Relaxed structures from a DFT study of F on O's site in amorphous In-Ga-Zn oxide (In:Ga:Zn = 1:3:6)

They can include metastable forms and reference structures, such as a clean host or a free molecule. Learned potentials proposed many of the starting structures, and made any amorphous part.

A periodic cell (FGa21In7O83Zn42, charge +1), relaxed in r2SCAN:
154
Lattice="12.5908 0 0 0 12.5908 0 0 0 12.5908" pbc="T T T"
O 7.611 7.347 0.133
O 2.7 7.539 0.157
Zn 1.526 0.424 0.343
Ga 1.237 6.508 0.426
O 11.152 4.271 0.654
O 10.682 9.274 0.661
Zn 0.287 3.417 0.927
Zn 10.72 7.325 1.048
Ga 11.75 10.731 1.137
O 7.697 0.305 1.239
Ga 9.486 0.779 1.187
O 1.583 4.937 1.311
Zn 8.952 10.202 1.315
Zn 4.668 10.995 1.406
O 3.743 2.17 1.529
Ga 6.54 3.318 1.522
O 8.314 4.057 1.484
O 5.408 9.122 1.487
O 10.267 11.761 1.452
O 5.768 4.985 1.71
In 7.578 6.117 1.732
O 0.003 7.052 1.772
O 2.891 10.274 1.777
In 3.497 8.342 1.877
Zn 2.92 3.766 1.989
O 1.743 0.185 2.329
O 9.487 6.676 2.334
Zn 10.079 3.763 2.4
O 9.889 1.811 2.668
O 0.075 10.298 2.671
Zn 6.704 0.496 2.894
O 0.953 3.091 2.856
Zn 0.241 5.253 2.938
O 4.976 12.173 2.9
Zn 3.562 0.988 2.999
O 8.081 10.095 3.043
Ga 1.761 10.985 3.019
O 6.457 2.401 3.09
O 3.562 6.863 3.244
Zn 6.481 8.97 3.184
Zn 0.547 1.319 3.278
Zn 4.941 5.568 3.34
Zn 12.504 8.448 3.295
O 6.736 7.006 3.506
O 11.137 4.68 3.682
O 3.682 4.006 3.818
Ga 10.17 6.217 3.956
Ga 10.112 1.099 4.32
O 1.575 8.554 4.317
O 11.136 7.669 4.49
O 11.91 0.948 4.604
Zn 1.935 3.74 4.579
Ga 2.402 6.99 4.632
Ga 8.325 10.985 4.615
In 5.311 2.94 4.716
O 1.143 5.6 4.734
O 5.38 9.557 4.652
O 2.507 11.201 4.688
O 7.32 12.568 4.698
In 4.632 11.483 4.867
O 4.091 1.209 4.952
O 9.922 11.924 4.979
O 8.876 5.472 5.073
Ga 7.186 6.2 5.1
O 5.746 5.02 5.202
O 9.241 2.135 5.6
Zn 1.653 9.859 5.833
O 12.29 10.157 5.854
Ga 7.77 1.092 6.146
O 1.434 2.79 6.088
O 7.946 9.959 6.074
Zn 12.382 1.953 6.16
Zn 9.422 3.976 6.213
Ga 11.33 11.655 6.204
Zn 6.197 8.955 6.275
O 6.449 2.358 6.409
O 2.991 6.634 6.364
In 11.297 8.425 6.391
O 7.083 7.161 6.635
Zn 4.518 5.288 6.665
Zn 0.935 5.931 6.7
O 5.07 11.812 6.878
F 11.269 3.426 7.048
In 4.14 1.195 7.119
O 12.202 0.34 7.207
O 3.969 3.452 7.388
O 0.045 7.404 7.493
O 9.623 8.232 7.608
O 2.308 9.302 7.61
O 8.084 0.228 7.726
O 4.929 8.873 7.746
Ga 8.828 9.951 7.67
O 10.402 10.93 7.727
Zn 2.094 3.314 7.775
O 9.104 5.078 7.878
Ga 8.427 6.833 7.871
Ga 3.496 7.696 7.882
O 2.659 12.513 7.907
Zn 3.674 10.735 7.982
Zn 6.465 2.86 8.315
Ga 0.994 0.31 8.432
O 1.013 4.889 8.377
O 4.509 6.126 8.408
In 6.357 12.165 8.714
Zn 12.229 3.513 8.815
Zn 0.89 8.495 8.835
O 5.299 1.399 8.877
O 1.025 2.098 9.044
O 7.533 10.152 8.95
Zn 4.23 4.224 9.276
O 8.153 2.696 9.359
Zn 5.845 9.231 9.432
Ga 11.103 11.513 9.378
Zn 8.882 0.938 9.461
Ga 9.232 4.174 9.483
O 7.716 7.119 9.529
O 2.444 7.322 9.523
O 6.068 4.38 9.632
O 4.891 10.985 9.577
O 0.371 11.567 9.564
Zn 5.928 6.424 9.695
O 10.726 0.666 9.773
Ga 1.752 5.639 9.956
O 10.952 3.853 10.143
O 2.743 4.132 10.431
O 0.196 8.952 10.549
O 10.256 10.322 10.463
O 7.594 12.46 10.596
Zn 8.417 10.568 10.658
Zn 1.962 2.38 10.817
O 5.261 8.05 10.847
Zn 6.946 3.399 11.008
Ga 0.97 10.527 11.038
Zn 3.852 11.79 10.95
O 8.527 4.7 11.138
Zn 3.305 8.361 11.073
O 2.739 10.216 11.105
Zn 8.558 6.713 11.22
Zn 11.014 8.741 11.245
Zn 11.419 1.627 11.264
O 0.616 5.91 11.371
O 2.916 0.832 11.546
Zn 11.393 5.26 11.504
O 10.443 6.944 11.678
O 0.486 2.032 12.173
O 9.79 1.754 12.286
Ga 6.976 12.161 12.311
Zn 6.325 8.693 12.401
O 7.585 10.336 12.412
Zn 4.528 1.505 12.529
O 6.198 2.521 12.478
Zn 9.417 3.616 12.478
O 0.321 11.475 12.492
O 5.152 12.141 12.494

A periodic cell (FGa21In7O83Zn42, charge +1), relaxed in HSE06:
154
Lattice="12.5908 0 0 0 12.5908 0 0 0 12.5908" pbc="T T T"
O 7.584 7.309 0.124
O 2.701 7.536 0.164
Zn 1.542 0.426 0.347
Ga 1.242 6.501 0.429
O 11.156 4.27 0.644
O 10.695 9.278 0.67
Zn 0.297 3.428 0.907
Zn 10.724 7.325 1.046
Ga 11.758 10.733 1.14
O 7.695 0.288 1.237
Ga 9.476 0.776 1.2
O 1.592 4.931 1.297
Zn 8.963 10.217 1.322
Zn 4.677 10.99 1.43
O 10.281 11.768 1.444
O 3.694 2.146 1.52
Ga 6.546 3.333 1.523
O 8.314 4.063 1.487
O 5.417 9.116 1.492
O 5.774 4.993 1.721
In 7.578 6.115 1.736
O 0.008 7.045 1.769
O 2.907 10.252 1.807
In 3.52 8.33 1.86
Zn 2.927 3.764 1.999
O 1.743 0.172 2.338
O 9.479 6.683 2.325
Zn 10.084 3.749 2.397
O 9.859 1.802 2.683
O 0.083 10.293 2.668
Zn 6.708 0.502 2.903
O 0.954 3.107 2.854
Zn 0.245 5.242 2.942
O 4.982 12.166 2.926
Zn 3.573 0.983 3.007
Ga 1.762 10.978 3.019
O 6.424 2.402 3.075
O 8.1 10.098 3.057
Zn 6.5 8.97 3.192
Zn 0.554 1.33 3.261
Zn 4.941 5.579 3.347
O 3.567 6.885 3.252
Zn 12.502 8.441 3.292
O 6.75 7.003 3.507
O 11.127 4.692 3.669
O 3.692 4.007 3.821
Ga 10.158 6.22 3.942
Ga 10.113 1.097 4.332
O 1.546 8.535 4.347
O 11.118 7.668 4.484
O 11.908 0.986 4.578
Zn 1.942 3.737 4.584
Ga 2.402 6.988 4.632
Ga 8.344 10.993 4.622
O 7.376 0.002 4.688
In 5.318 2.947 4.716
O 1.155 5.593 4.736
O 5.395 9.563 4.654
O 2.504 11.182 4.69
In 4.61 11.459 4.868
O 4.104 1.224 4.959
O 9.949 11.919 4.985
O 8.874 5.472 5.063
Ga 7.187 6.195 5.1
O 5.743 5.027 5.203
O 9.259 2.135 5.614
Zn 1.627 9.85 5.838
O 12.264 10.138 5.899
Ga 7.776 1.112 6.145
Zn 12.394 1.946 6.146
O 1.461 2.756 6.082
O 7.955 9.975 6.079
Zn 9.435 3.986 6.207
Ga 11.312 11.638 6.239
Zn 6.206 8.958 6.278
O 6.476 2.393 6.388
O 2.987 6.638 6.364
In 11.29 8.393 6.38
O 7.101 7.166 6.625
Zn 4.505 5.281 6.667
Zn 0.94 5.935 6.705
O 5.053 11.812 6.86
F 11.297 3.443 7.027
In 4.124 1.189 7.104
O 12.203 0.334 7.196
O 3.961 3.448 7.394
O 0.03 7.395 7.491
O 9.622 8.234 7.594
O 2.311 9.299 7.612
O 8.061 0.244 7.724
O 4.926 8.87 7.74
Ga 8.827 9.947 7.674
Zn 2.083 3.306 7.773
O 10.379 10.95 7.756
O 9.103 5.081 7.876
Ga 8.431 6.833 7.869
Ga 3.497 7.696 7.879
O 2.646 12.525 7.898
Zn 3.662 10.745 7.981
Zn 6.461 2.858 8.306
Ga 0.984 0.315 8.428
O 1.02 4.888 8.377
O 4.51 6.132 8.404
In 6.348 12.169 8.697
O 5.296 1.391 8.835
Zn 12.222 3.524 8.81
Zn 0.891 8.482 8.828
O 7.53 10.154 8.945
O 1.011 2.097 9.043
Zn 4.224 4.232 9.268
O 8.148 2.703 9.355
Zn 5.828 9.248 9.422
Ga 11.096 11.515 9.398
Zn 8.866 0.942 9.458
Ga 9.223 4.178 9.479
O 7.723 7.104 9.523
O 2.444 7.312 9.519
O 6.058 4.379 9.629
O 4.888 11.004 9.562
O 0.362 11.587 9.574
Zn 5.928 6.426 9.694
O 10.71 0.662 9.789
Ga 1.752 5.633 9.957
O 10.944 3.887 10.125
O 2.737 4.128 10.424
O 0.193 8.97 10.534
O 10.249 10.326 10.474
Zn 8.41 10.577 10.649
O 7.576 12.456 10.595
Zn 1.961 2.368 10.811
O 5.262 8.065 10.841
Zn 6.936 3.411 11.005
Ga 0.972 10.533 11.033
Zn 3.859 11.779 10.964
O 8.526 4.69 11.136
Zn 3.3 8.353 11.071
O 2.736 10.213 11.099
Zn 8.559 6.699 11.221
Zn 11.414 1.593 11.291
Zn 11.022 8.75 11.252
O 0.623 5.916 11.371
O 2.926 0.83 11.542
Zn 11.395 5.274 11.491
O 10.441 6.953 11.677
O 0.489 2.02 12.175
O 9.794 1.754 12.311
Ga 6.974 12.147 12.311
Zn 6.333 8.683 12.404
O 7.592 10.332 12.411
Zn 4.532 1.502 12.544
O 6.191 2.541 12.485
Zn 9.423 3.62 12.481
O 0.334 11.466 12.497
O 5.156 12.131 12.507

A periodic cell (FGa21In7O83Zn42, charge -1), relaxed in r2SCAN:
154
Lattice="12.5908 0 0 0 12.5908 0 0 0 12.5908" pbc="T T T"
O 2.696 7.549 0.15
O 7.608 7.324 0.175
Zn 1.477 0.454 0.377
Ga 1.242 6.494 0.391
O 11.147 4.269 0.629
O 10.685 9.243 0.681
Zn 0.265 3.401 0.962
Zn 10.716 7.274 1.067
Ga 11.745 10.721 1.131
O 7.699 0.297 1.239
Ga 9.494 0.782 1.17
O 1.588 4.926 1.281
Zn 8.95 10.188 1.325
Zn 4.668 10.981 1.423
O 10.254 11.746 1.406
Ga 6.505 3.304 1.547
O 8.288 4.026 1.498
O 5.393 9.102 1.515
O 3.81 2.192 1.574
O 0.024 7.056 1.744
O 5.762 4.98 1.763
In 7.588 6.094 1.789
O 2.881 10.283 1.794
In 3.461 8.339 1.893
Zn 2.895 3.747 2.042
O 1.725 0.218 2.386
Zn 10.057 3.772 2.419
O 9.519 6.568 2.353
O 9.891 1.802 2.657
O 0.071 10.322 2.671
Zn 6.72 0.469 2.911
O 1.01 3.084 2.85
Zn 0.298 5.259 2.928
O 4.983 12.152 2.918
Zn 3.567 0.977 3.01
Ga 1.753 11.003 3.04
O 6.458 2.373 3.107
O 8.068 10.108 3.052
O 3.505 6.83 3.222
Zn 6.485 8.951 3.215
Zn 12.488 8.46 3.263
Zn 4.928 5.587 3.393
Zn 0.605 1.36 3.475
O 11.2 4.663 3.627
O 6.738 6.99 3.554
O 3.663 4.006 3.869
Ga 10.216 6.169 4.032
Ga 10.105 1.137 4.34
O 1.553 8.538 4.299
O 11.021 7.79 4.361
Ga 8.351 10.992 4.632
O 11.877 1.108 4.72
In 5.301 2.925 4.718
Zn 1.928 3.716 4.671
Ga 2.391 6.984 4.672
O 5.399 9.559 4.684
O 2.5 11.166 4.713
O 7.334 12.57 4.721
O 1.157 5.581 4.754
In 4.622 11.476 4.896
O 9.959 11.924 4.946
O 4.084 1.186 4.955
O 8.871 5.309 4.997
Ga 7.242 6.106 5.119
O 5.757 4.984 5.215
O 9.226 2.181 5.595
Zn 1.605 9.81 5.854
O 12.251 10.128 5.863
O 1.363 2.613 6.047
Ga 7.777 1.148 6.148
O 7.982 9.939 6.077
F 11.14 5.794 6.211
Ga 11.341 11.657 6.213
Zn 9.9 4.052 6.324
O 3.196 6.721 6.281
In 11.287 8.314 6.329
Zn 6.233 8.902 6.281
Zn 12.073 2.184 6.359
O 6.367 2.316 6.446
Zn 0.516 5.817 6.647
O 7.16 7.127 6.625
Zn 4.491 5.264 6.655
O 5.063 11.83 6.9
In 4.118 1.228 7.14
O 12.207 0.336 7.199
O 3.85 3.451 7.388
O 0.256 7.577 7.362
O 9.664 8.219 7.649
O 2.384 9.346 7.615
O 8.066 0.266 7.729
Zn 1.933 3.289 7.738
Ga 8.857 9.927 7.68
O 10.378 10.97 7.742
O 4.996 8.842 7.773
Ga 8.463 6.815 7.909
Ga 3.522 7.698 7.854
O 9.093 5.061 7.953
Zn 3.689 10.764 8.005
O 2.674 12.534 7.967
Zn 6.463 2.855 8.341
O 0.875 4.879 8.333
Ga 0.983 0.34 8.416
Zn 11.91 3.424 8.426
O 4.512 6.107 8.412
In 6.354 12.175 8.713
Zn 0.938 8.549 8.831
O 5.285 1.404 8.911
O 7.555 10.158 8.954
O 0.958 2.092 9.073
Zn 4.184 4.219 9.25
O 8.123 2.675 9.424
Ga 11.113 11.516 9.382
Zn 8.88 0.924 9.456
Ga 9.243 4.127 9.52
O 2.444 7.307 9.496
Zn 5.872 9.229 9.455
O 7.708 7.134 9.552
O 4.911 10.988 9.603
O 0.38 11.565 9.561
O 6.028 4.361 9.655
Zn 5.926 6.409 9.681
O 10.709 0.652 9.79
Ga 1.676 5.622 9.871
O 10.991 3.774 10.123
O 2.687 4.144 10.392
O 10.276 10.31 10.477
O 0.214 8.953 10.553
O 7.592 12.445 10.61
Zn 8.436 10.569 10.666
Zn 1.905 2.384 10.79
O 5.263 8.046 10.864
Zn 6.932 3.391 11.025
Zn 3.296 8.339 11.049
Ga 0.978 10.539 11.035
Zn 3.838 11.805 10.953
O 2.747 10.211 11.097
Zn 11.402 1.785 11.171
O 8.525 4.694 11.155
Zn 8.548 6.702 11.244
O 0.599 5.936 11.334
Zn 11.032 8.718 11.254
Zn 11.403 5.222 11.466
O 2.894 0.842 11.576
O 10.445 6.922 11.675
O 0.466 2.038 12.188
O 9.786 1.762 12.271
Ga 6.968 12.144 12.32
Zn 6.315 8.664 12.428
O 7.58 10.316 12.417
Zn 4.502 1.506 12.539
O 6.174 2.521 12.493
Zn 9.4 3.615 12.509
O 0.342 11.459 12.511
O 5.144 12.132 12.51

A periodic cell (FGa21In7O83Zn42, charge -1), relaxed in HSE06:
154
Lattice="12.5908 0 0 0 12.5908 0 0 0 12.5908" pbc="T T T"
O 7.584 7.287 0.167
O 2.698 7.543 0.157
Zn 1.485 0.455 0.373
Ga 1.244 6.49 0.396
O 11.15 4.269 0.625
O 10.697 9.249 0.682
Zn 0.273 3.407 0.947
Zn 10.72 7.278 1.063
Ga 11.754 10.722 1.131
O 7.702 0.281 1.237
Ga 9.492 0.779 1.179
O 1.591 4.924 1.278
Zn 8.962 10.202 1.331
Zn 4.676 10.975 1.443
O 10.269 11.752 1.402
Ga 6.514 3.319 1.548
O 8.292 4.035 1.509
O 5.401 9.096 1.518
O 3.77 2.172 1.569
O 0.027 7.056 1.741
O 5.772 4.987 1.771
In 7.589 6.096 1.793
O 2.897 10.26 1.817
In 3.483 8.327 1.877
Zn 2.897 3.746 2.052
O 9.507 6.593 2.348
O 1.726 0.203 2.39
Zn 10.061 3.755 2.428
O 9.874 1.79 2.67
O 0.079 10.317 2.666
O 1.007 3.092 2.85
Zn 6.723 0.475 2.916
Zn 0.3 5.258 2.933
O 4.988 12.146 2.938
Zn 3.574 0.969 3.016
Ga 1.757 10.993 3.037
O 6.432 2.375 3.095
O 8.087 10.105 3.063
O 3.515 6.854 3.231
Zn 6.499 8.952 3.222
Zn 12.485 8.458 3.269
Zn 4.93 5.596 3.397
Zn 0.608 1.361 3.458
O 11.19 4.684 3.613
O 6.748 6.987 3.555
O 3.675 4.007 3.87
Ga 10.202 6.179 4.017
O 1.534 8.524 4.32
Ga 10.108 1.129 4.351
O 11.012 7.788 4.369
Ga 8.366 10.993 4.637
O 11.878 1.124 4.699
In 5.306 2.93 4.716
Zn 1.932 3.717 4.668
Ga 2.392 6.985 4.673
O 5.416 9.57 4.685
O 2.501 11.149 4.709
O 7.378 12.583 4.71
O 1.168 5.58 4.754
In 4.605 11.458 4.896
O 4.094 1.199 4.96
O 8.868 5.317 4.989
O 9.975 11.918 4.954
Ga 7.241 6.104 5.12
O 5.757 4.986 5.216
O 9.235 2.174 5.602
Zn 1.585 9.802 5.857
O 12.23 10.112 5.892
O 1.382 2.611 6.047
Ga 7.779 1.156 6.143
O 7.99 9.951 6.082
F 11.138 5.795 6.217
Ga 11.33 11.64 6.236
Zn 12.094 2.173 6.343
Zn 9.886 4.059 6.324
O 3.199 6.726 6.278
In 11.279 8.296 6.329
Zn 6.24 8.906 6.285
O 6.385 2.336 6.425
O 7.174 7.129 6.618
Zn 4.481 5.261 6.655
Zn 0.507 5.816 6.65
O 5.051 11.83 6.882
In 4.108 1.223 7.124
O 12.212 0.324 7.187
O 3.849 3.445 7.392
O 0.242 7.573 7.362
O 9.66 8.222 7.641
O 2.388 9.342 7.614
O 8.044 0.274 7.725
Zn 1.928 3.286 7.74
Ga 8.857 9.927 7.684
Ga 3.524 7.697 7.849
O 4.995 8.836 7.769
O 10.364 10.981 7.762
Ga 8.464 6.817 7.91
O 2.664 12.542 7.944
O 9.088 5.066 7.962
Zn 3.678 10.776 8.001
Zn 6.46 2.852 8.331
O 0.883 4.881 8.338
Ga 0.978 0.341 8.409
Zn 11.906 3.441 8.43
O 4.51 6.111 8.409
In 6.343 12.179 8.697
Zn 0.944 8.538 8.825
O 5.281 1.396 8.873
O 7.553 10.16 8.951
O 0.962 2.085 9.07
Zn 4.179 4.226 9.243
Zn 8.865 0.924 9.449
O 8.117 2.678 9.421
Zn 5.857 9.245 9.446
Ga 11.109 11.522 9.395
Ga 9.235 4.125 9.52
O 7.71 7.123 9.55
O 2.446 7.3 9.494
O 4.906 11.005 9.589
O 0.374 11.58 9.567
O 6.019 4.358 9.651
Zn 5.924 6.411 9.68
O 10.693 0.651 9.799
Ga 1.678 5.619 9.875
O 10.979 3.785 10.126
O 2.685 4.143 10.39
O 0.211 8.968 10.54
O 10.271 10.315 10.479
O 7.575 12.441 10.608
Zn 8.431 10.578 10.657
Zn 1.907 2.374 10.785
O 5.263 8.062 10.86
Zn 6.922 3.399 11.02
Zn 3.293 8.333 11.049
Ga 0.978 10.543 11.029
Zn 3.845 11.794 10.97
O 2.742 10.209 11.091
Zn 11.389 1.787 11.178
O 8.524 4.683 11.156
Zn 8.548 6.688 11.245
O 0.606 5.939 11.338
Zn 11.038 8.726 11.255
Zn 11.405 5.233 11.463
O 2.906 0.841 11.576
O 10.443 6.93 11.672
O 0.467 2.033 12.186
O 9.788 1.766 12.293
Ga 6.97 12.131 12.32
Zn 6.324 8.655 12.43
O 7.589 10.313 12.415
O 6.171 2.539 12.502
Zn 9.404 3.621 12.518
O 0.354 11.449 12.514
O 5.152 12.123 12.522
Zn 4.51 1.503 12.554
